Relaxed surfaces of Ba6WTa3Zn2O18 (I4/mmm)

Miller indices refer to the conventional cell with roughly a = 5.8 Å, c = 24.5 Å. A slab's termination, or an adsorbate's site, needn't be the most stable one. Unless it was free, the lattice is the bulk crystal's, which may come from another functional.

A (116) slab (24 Ba, 72 O, 12 Ta, 4 W and 8 Zn atoms), relaxed in r2SCAN:
120
Lattice="8.1546 0 0 0 17.4038 0 0 0 27.3825" pbc="T T F"
O 0 10.128 7.919
O 0 13.133 8.044
O 0 4.213 8.052
O 0 7.119 8.097
O 4.077 1.506 8.266
O 4.077 4.323 8.284
O 0 1.224 8.891
Ta 0 8.716 9.048
Ba 1.984 5.885 9.103
Ba 6.17 5.885 9.103
O 2.062 8.633 9.284
O 6.093 8.633 9.284
Ba 1.901 11.494 9.26
Ba 6.254 11.494 9.26
O 2.014 14.594 9.29
O 6.141 14.594 9.29
W 4.077 2.909 9.374
Ta 0 3.023 9.371
Ta 0 14.334 9.418
Ba 2.101 17.337 9.386
Ba 6.053 17.337 9.386
O 2.077 2.909 9.597
O 6.078 2.909 9.597
Zn 4.077 8.625 9.615
Zn 4.077 14.502 9.657
O 0 16.054 10.545
O 0 9.984 10.678
O 4.077 10.206 10.707
O 4.077 12.933 10.746
O 4.077 7.03 10.757
O 0 13.095 10.791
O 4.077 16.058 10.803
O 4.077 1.495 10.906
O 0 7.011 10.884
O 0 4.096 11.032
O 4.077 4.217 10.966
Ba 1.968 8.666 12.113
Ba 6.187 8.666 12.113
O 2.095 11.538 12.143
O 6.06 11.538 12.143
O 2.074 0.026 12.182
O 6.081 0.026 12.182
Ta 4.077 5.725 12.24
Zn 0 11.431 12.187
Ta 4.077 11.545 12.156
W 0 5.722 12.313
O 2.072 5.728 12.275
O 6.083 5.728 12.275
Ba 2.047 14.411 12.268
Ba 6.108 14.411 12.268
Zn 0 17.189 12.334
Ta 4.077 17.397 12.287
Ba 2.106 2.852 12.451
Ba 6.049 2.852 12.451
O 4.077 7.244 13.643
O 4.077 10.053 13.558
O 4.077 12.899 13.628
O 4.077 15.968 13.629
O 4.077 1.337 13.695
O 0 1.43 13.749
O 4.077 4.413 13.715
O 0 7.084 13.735
O 0 9.915 13.663
O 0 12.992 13.685
O 0 4.276 13.822
O 0 15.764 13.752
Ba 1.972 11.475 14.928
Ba 6.183 11.475 14.928
Zn 4.077 14.546 15.047
Ta 0 8.603 15.138
O 2.006 8.601 15.103
W 4.077 8.606 15.065
O 6.149 8.601 15.103
Ta 0 14.334 15.093
Ba 2.029 17.32 15.112
Ba 6.125 17.32 15.112
Ta 0 2.783 15.222
O 1.983 2.79 15.236
O 6.172 2.79 15.236
Zn 4.077 2.895 15.192
O 2.004 14.302 15.198
O 6.151 14.302 15.198
Ba 2.11 5.662 15.266
Ba 6.045 5.662 15.266
O 4.077 10.231 16.349
O 0 10.112 16.412
O 4.077 7.317 16.495
O 0 12.833 16.474
O 4.077 1.234 16.588
O 0 1.394 16.632
O 0 7.299 16.623
O 0 15.674 16.577
O 0 4.122 16.671
O 4.077 4.344 16.701
O 4.077 15.678 16.834
Zn 0 17.231 17.723
Zn 0 5.704 17.762
O 2.001 11.42 17.782
O 6.154 11.42 17.782
Ta 4.077 11.305 18.009
W 0 11.42 18.005
Ba 1.976 14.395 17.994
Ba 6.179 14.395 17.994
Ta 4.077 17.398 17.961
Ba 2.177 2.834 18.119
Ba 5.978 2.834 18.119
O 2.015 5.695 18.094
O 6.139 5.695 18.094
O 2.063 17.138 18.089
O 6.091 17.138 18.089
Ta 4.077 5.612 18.33
Ba 2.093 8.443 18.276
Ba 6.061 8.443 18.276
O 4.077 13.104 18.491
O 0 10.005 19.095
O 0 12.822 19.114
O 4.077 1.195 19.335
O 4.077 7.209 19.282
O 4.077 10.116 19.329
O 4.077 4.2 19.459

A (116) slab (24 Ba, 72 O, 12 Ta, 4 W and 8 Zn atoms, net moment 4 μB), relaxed in r2SCAN with the first 60 atoms held:
120
Lattice="8.1546 0 0 0 17.4038 0 0 0 26.1513" pbc="T T F"
Ba 2.039 5.643 10.801
Ba 6.116 5.643 10.801
Ta 0 8.544 10.8
O 1.959 14.301 10.844
Zn 4.077 14.302 10.843
O 6.195 14.301 10.844
Ta 0 2.656 10.886
O 2.052 2.656 10.886
W 4.077 2.656 10.886
O 6.102 2.656 10.886
O 1.959 8.415 10.928
Zn 4.077 8.414 10.929
O 6.195 8.415 10.928
Ba 2.039 11.358 10.886
Ba 6.116 11.358 10.886
Ta 0 14.172 10.972
Ba 2.039 17.073 10.971
Ba 6.116 17.073 10.971
O 0 1.282 12.244
O 4.077 1.304 12.222
O 0 15.678 12.238
O 0 4.099 12.346
O 4.077 4.08 12.327
O 0 9.792 12.322
O 0 12.83 12.297
O 4.077 6.896 12.429
O 4.077 9.904 12.435
O 4.077 12.752 12.375
O 4.077 15.79 12.351
O 0 6.874 12.45
Ba 2.039 8.509 13.702
Ba 6.116 8.509 13.702
Ta 4.077 11.41 13.701
Zn 0 17.168 13.744
O 2.118 17.167 13.745
O 6.036 17.167 13.745
W 0 5.522 13.787
O 2.025 5.522 13.787
Ta 4.077 5.522 13.787
O 6.129 5.522 13.787
Zn 0 11.28 13.83
O 2.118 11.281 13.828
O 6.036 11.281 13.828
Ba 2.039 14.224 13.787
Ba 6.116 14.224 13.787
Ba 2.039 2.535 13.872
Ba 6.116 2.535 13.872
Ta 4.077 17.038 13.872
O 4.077 1.14 15.138
O 4.077 4.148 15.144
O 0 4.17 15.123
O 0 6.945 15.227
O 4.077 6.964 15.246
O 4.077 12.658 15.222
O 4.077 15.696 15.198
O 0 1.252 15.251
O 0 9.762 15.329
O 0 12.77 15.335
O 0 15.618 15.276
O 4.077 9.74 15.351
Zn 0 11.847 6.096
O 2.507 10.833 6.992
O 5.648 10.833 6.992
O 2.177 5.394 7.872
O 5.977 5.394 7.872
Ta 4.077 11.151 7.884
W 0 17.2 7.883
O 2.124 17.195 7.944
O 6.03 17.195 7.944
Ba 1.903 2.628 8.005
Ba 6.252 2.628 8.005
Zn 0 5.57 8.033
Ba 1.896 8.434 7.997
Ba 6.258 8.434 7.997
Ta 4.077 5.514 8.103
Ba 1.849 14.242 8.105
Ba 6.306 14.242 8.105
Ta 4.077 17.155 8.163
O 4.077 12.755 8.845
O 4.077 7.209 8.873
O 4.077 15.485 8.992
O 4.077 1.334 9.227
O 4.077 9.864 9.222
O 4.077 3.995 9.306
O 0 15.725 9.327
O 0 1.326 9.399
O 0 4.037 9.388
O 0 7.001 9.448
O 0 9.749 9.36
O 0 12.942 9.398
Zn 4.077 2.642 16.415
O 1.954 14.447 16.44
O 6.201 14.447 16.44
O 2.066 2.654 16.618
O 6.089 2.654 16.618
O 2.104 8.383 16.618
O 6.051 8.383 16.618
Ta 0 14.35 16.84
Zn 4.077 14.409 16.79
Ta 0 2.551 16.898
Ta 0 8.55 16.906
W 4.077 8.458 16.872
Ba 2.05 11.357 16.887
Ba 6.104 11.357 16.887
Ba 1.912 17.145 17
Ba 6.243 17.145 17
Ba 1.961 5.569 17.217
Ba 6.193 5.569 17.217
O 0 12.69 17.757
O 4.077 12.821 17.834
O 0 4.094 17.91
O 0 6.966 17.905
O 4.077 6.966 17.91
O 4.077 16.07 17.95
O 0 1.202 18.089
O 4.077 9.749 18.051
O 0 9.875 18.097
O 0 15.68 18.094
O 4.077 3.763 19.019
O 4.077 2.987 19.943

A (001) slab (12 Ba, 36 O, 6 Ta, 2 W and 4 Zn atoms), relaxed in r2SCAN:
60
Lattice="8.1546 0 0 0 8.1547 0 0 0 28.1802" pbc="T T F"
O 0 0 7.878
O 4.077 4.077 7.878
Ba 6.116 2.038 8.158
Ba 2.038 6.116 8.158
Ta 0 0 9.696
Ta 4.077 4.077 9.696
O 6.172 0.064 9.963
O 8.091 1.982 9.963
O 4.141 2.095 9.963
O 6.06 4.013 9.963
O 2.095 4.141 9.963
O 4.013 6.06 9.963
O 0.064 6.172 9.963
O 1.982 8.091 9.963
Zn 4.077 0 10.166
Zn 0 4.077 10.166
Ba 2.039 2.039 11.79
Ba 6.116 6.116 11.79
Ba 6.116 2.039 11.947
Ba 2.039 6.116 11.947
O 0 0 12.196
O 4.077 0 12.155
O 0 4.077 12.155
O 4.077 4.077 12.196
W 0 0 14.09
Ta 4.077 0 14.09
O 6.121 0.001 14.09
O 4.079 2.044 14.09
O 8.153 2.033 14.09
Ta 0 4.077 14.09
O 2.044 4.079 14.09
W 4.077 4.077 14.09
O 6.111 4.076 14.09
O 0.001 6.121 14.09
O 4.076 6.111 14.09
O 2.033 8.153 14.09
O 0 0 15.984
O 4.077 0 16.025
O 0 4.077 16.025
O 4.077 4.077 15.984
Ba 6.116 2.039 16.233
Ba 2.039 6.116 16.233
Ba 2.039 2.039 16.39
Ba 6.116 6.116 16.39
Zn 4.077 0 18.014
Zn 0 4.077 18.014
O 6.172 0.064 18.217
O 8.091 1.982 18.217
O 4.141 2.095 18.217
O 6.06 4.013 18.217
O 2.095 4.141 18.217
O 4.013 6.06 18.217
O 0.064 6.172 18.217
O 1.982 8.091 18.217
Ta 0 0 18.484
Ta 4.077 4.077 18.484
Ba 6.116 2.038 20.022
Ba 2.038 6.116 20.022
O 0 0 20.302
O 4.077 4.077 20.302

A (114) slab (24 Ba, 72 O, 12 Ta, 4 W and 8 Zn atoms), relaxed in r2SCAN:
120
Lattice="8.1547 0 0 -4.0774 14.8245 0 0 0 29.4201" pbc="T T F"
O 1.256 3.12 7.582
O 6.194 3.172 7.998
Ba 1.921 6.435 8.106
O -0.053 13.739 8.224
O 4.099 10.936 8.466
O 0.005 11.007 8.623
Ta -0.18 3.421 8.653
Zn 4.595 3.633 8.904
O 4.073 14.086 8.891
Ba 5.994 0.481 9.011
Ba 2.109 0.629 8.951
O 0.274 7.941 8.986
O 3.895 7.914 9.071
Ba -1.893 9.234 9.268
O 0.094 5.007 9.53
O 3.919 5.188 9.626
Ta 4.223 12.335 9.574
W 0.057 12.509 9.55
O 1.954 12.578 9.741
O -2.001 12.532 9.76
O -0.015 2.176 10.01
O 4.042 2.187 10.008
Ba 1.989 9.624 10.007
Ta 4.099 6.913 10.681
Zn -0.005 6.994 10.724
O 6.038 6.919 10.754
O -0.02 14.243 10.798
O 2.124 6.847 10.868
O 0.003 11.509 11.329
O 4.028 11.673 11.371
Ba 2.084 4.149 11.468
Ba 6.122 4.199 11.587
O 6.066 1.147 11.709
O 2.071 1.155 11.729
O 4.079 8.677 11.843
Ta 4.07 1.199 11.855
O -0.007 8.728 11.93
Zn -0.008 1.34 12.027
O 4.125 5.803 12.41
O -0.023 5.723 12.544
Ba -1.968 13.205 12.515
Ba 1.956 13.204 12.516
O 4.088 2.855 12.846
Ta -0.043 10.32 12.99
O 2.061 10.336 12.982
W 4.067 10.328 12.996
O -2.074 10.364 13.032
O -0.012 3.001 13.14
O 4.075 0.179 13.502
Ba -2.048 7.473 13.501
Ba 2.056 7.453 13.515
O 4.061 14.777 13.48
O 0.009 11.986 14.05
O 4.058 11.998 14.14
Ta 0.015 4.663 14.207
O 1.98 4.66 14.191
Zn 4.077 4.737 14.176
O 6.185 4.66 14.221
Ba 2.086 1.807 14.703
Ba 6.064 1.806 14.719
O 4.081 9.172 14.715
O -0.008 9.264 14.707
Zn -0.003 13.701 15.245
O -2.112 13.776 15.2
O 2.093 13.776 15.23
Ta 4.059 13.774 15.215
O 0.015 6.438 15.281
O 4.065 6.451 15.372
O 4.076 3.433 15.919
O 0.013 3.659 15.942
Ba -2.034 10.964 15.921
Ba 2.017 10.984 15.907
O 0.009 0.611 16.282
O -2.007 8.073 16.39
W 0.007 8.108 16.426
O 2.012 8.1 16.44
Ta 4.116 8.117 16.432
O 4.063 0.756 16.575
Ba 2.117 5.233 16.906
Ba 6.041 5.231 16.907
O 4.097 12.713 16.878
O -0.052 12.633 17.012
Zn 0.004 2.272 17.394
O 4.08 9.708 17.492
Ta 4.081 2.413 17.566
O -0.005 9.759 17.579
O 2.085 2.465 17.712
O 6.08 2.456 17.692
Ba -2.049 14.238 17.834
Ba 1.989 14.288 17.954
O 0.045 6.763 18.05
O 4.071 6.927 18.092
O 4.094 4.193 18.623
O 1.949 11.59 18.553
Zn 4.078 11.443 18.698
O -1.964 11.517 18.666
Ta -0.026 11.524 18.741
O 0.01 1.435 19.412
O 4.109 1.424 19.413
Ba 2.084 8.813 19.415
O 2.119 5.858 19.68
O 6.074 5.903 19.662
Ta -0.149 6.101 19.848
O 0.154 13.248 19.796
W 4.016 5.927 19.871
O 3.981 13.429 19.89
Ba -2.189 9.202 20.152
Ba 2.157 3.13 20.411
O 0.178 10.522 20.35
O 3.799 10.495 20.435
Ba 6.041 2.983 20.47
O 0 4.35 20.53
Zn -0.521 14.803 20.518
Ta 0.176 0.19 20.768
O 4.069 7.429 20.799
O -0.026 7.5 20.956
O 4.126 4.697 21.198
Ba 2.152 12.002 21.316
O 1.957 0.439 21.424
O 6.894 0.488 21.839

A (112) slab (24 Ba, 72 O, 12 Ta, 4 W and 8 Zn atoms), relaxed in r2SCAN:
120
Lattice="8.1546 0 0 0 13.0343 0 0 0 31.2653" pbc="T T F"
O 0 5.716 8.051
O 0 12.173 8.194
O 1.99 3.872 8.519
O 6.164 3.872 8.519
Ta 0 3.986 8.649
Ba 2.038 10.279 8.589
Ba 6.116 10.279 8.589
Zn 4.077 3.712 8.707
O 4.077 11.738 8.65
O 4.077 8.518 9.115
O 4.077 1.849 9.195
O 0 8.659 9.217
O 0 1.876 9.316
Ba 2.006 6.57 9.68
Ba 6.149 6.57 9.68
Ta 4.077 0.146 9.834
W 0 13.016 9.753
O 2.054 12.994 9.962
O 6.101 12.994 9.962
O 0 4.445 10.452
O 4.077 4.633 10.462
O 0 11.123 10.623
Zn 4.077 8.939 11.05
Ba 1.986 2.651 11.071
Ba 6.169 2.651 11.071
Ta 0 9.099 11.114
O 1.994 9.215 11.094
O 6.16 9.215 11.094
O 0 7.215 11.638
O 4.077 0.411 11.786
O 0 0.641 11.802
O 4.077 7.1 11.853
Ta 4.077 5.291 12.336
O 2.117 5.12 12.382
O 6.038 5.12 12.382
Zn 0 5.217 12.441
Ba 1.95 11.629 12.488
Ba 6.205 11.629 12.488
O 4.077 3.002 12.984
O 0 9.668 13.044
O 4.077 9.934 13.036
O 0 3.13 13.143
W 4.077 1.247 13.72
Ta 0 1.272 13.699
O 2.042 1.26 13.711
O 6.112 1.26 13.711
Ba 1.998 7.793 13.662
Ba 6.157 7.793 13.662
O 4.077 5.662 14.259
O 0 12.46 14.339
O 0 5.871 14.44
O 4.077 12.487 14.35
Ba 2.037 3.972 14.924
Ba 6.118 3.972 14.924
Ta 4.077 10.28 14.969
Zn 0 10.425 14.986
O 2.116 10.437 14.998
O 6.039 10.437 14.998
O 4.077 8.464 15.496
O 4.077 1.924 15.586
O 0 1.879 15.68
O 0 8.402 15.785
Zn 4.077 6.436 16.235
O 1.96 6.423 16.29
O 6.195 6.423 16.29
Ta 0 6.584 16.286
Ba 2.039 12.889 16.321
Ba 6.115 12.889 16.321
O 4.077 10.986 16.845
O 0 4.358 16.933
O 4.077 4.39 16.94
O 0 11.199 17.027
W 0 2.568 17.543
O 2.041 2.543 17.555
Ta 4.077 2.546 17.56
O 6.114 2.543 17.555
Ba 2.077 9.072 17.557
Ba 6.078 9.072 17.557
O 4.077 0.684 18.149
O 0 6.926 18.247
O 4.077 7.181 18.23
O 0 0.811 18.314
Ba 2.125 5.225 18.745
Ba 6.03 5.225 18.745
Zn 4.077 11.665 18.795
Ta 0 11.575 18.924
O 1.962 11.736 18.92
O 6.193 11.736 18.92
O 0 9.763 19.424
O 4.077 3.17 19.477
O 0 3.41 19.497
O 4.077 9.642 19.642
Ta 4.077 7.779 20.127
Ba 2.098 1.169 20.164
Ba 6.056 1.169 20.164
O 2.099 7.606 20.189
O 6.055 7.606 20.189
Zn 0 7.893 20.183
O 4.077 5.661 20.639
O 0 12.223 20.84
O 4.077 12.445 20.835
O 2.063 3.883 21.324
O 6.092 3.883 21.324
Ta 0 3.688 21.412
W 4.077 3.853 21.496
Ba 2.04 10.273 21.537
Ba 6.115 10.273 21.537
O 4.077 2.061 21.968
O 4.077 8.168 22.044
O 0 2.01 22.106
O 0 8.38 22.119
O 0 5.201 22.501
Zn 0 0.141 22.555
Ba 2.052 6.606 22.689
Ba 6.103 6.606 22.689
Ta 4.077 12.821 22.65
O 2.117 0.002 22.785
O 6.037 0.002 22.785
O 4.077 4.695 23.078
O 4.077 11.095 23.201
